Tetragonal Sr2AsH from first principles

The formula and the starting structure were drawn at random, so another structure may well be more stable.

Method
We optimised the atoms and lattice with plane-wave PBE in VASP, keeping the symmetry. For comparison we relaxed it with the machine-learned potential PET-MAD-S 1.6 and PBEsol (GPAW).

Computing times, on virtual CPUs of a shared server
Method | k-points | One run
PBE (VASP) | 7×7×8 | not given
PBEsol (GPAW) | 7×7×8 | 39 s on 2 CPUs
r2SCAN (GPAW) | 7×7×8 | 80 s on 4 CPUs
PET-MAD-S 1.6 | n/a | under 1 s on 1 CPU
One run is the wall time to compute the 4-atom cell from scratch, at fixed geometry with those k-points, plus any analysis of its bands, orbitals and charges, which differs between methods.

The density of states is a broadened average over interpolated bands, and can be 20% or more from the value at the Fermi level itself. The orbitals' densities at the program's own Fermi level add up to more than the PBE density of states. Two such values in three are over 10% too low, and some by half.

Structure
data_Sr2AsH
_symmetry_space_group_name_H-M 'P4/mmm'
_symmetry_Int_Tables_number 123
_cell_length_a 5.096
_cell_length_b 5.096
_cell_length_c 4.116
_cell_angle_alpha 90
_cell_angle_beta 90
_cell_angle_gamma 90
loop_
_atom_site_label
_atom_site_fract_x
_atom_site_fract_y
_atom_site_fract_z
H1 0 0 0
As1 0.5 0.5 0.5
Sr1 0 0.5 0

Stability
At 0 K, PBE finds a vibration that is very soft or unstable.

Properties
Formation energy (eV/atom): PBE gives −0.852, PET-MAD-S 1.6 gives −1.032
Volume per atom (Å³): PBE gives 26.72, PET-MAD-S 1.6 gives 26.26, PBEsol gives 25.51
Bulk modulus (GPa): PBE gives 36, PET-MAD-S 1.6 gives 38
Density of states at E_F (states/eV per atom): PBE gives 0.04, PBEsol gives 0.05
Shear modulus (GPa): PBE gives 25, PET-MAD-S 1.6 gives 28
Debye temperature from elasticity (K): PBE gives 279, PET-MAD-S 1.6 gives 295
Highest phonon at Γ (cm⁻¹): PBE gives 769, PET-MAD-S 1.6 gives 822

It has no band gap in PBE, and the states at the Fermi level are mainly As p and Sr d.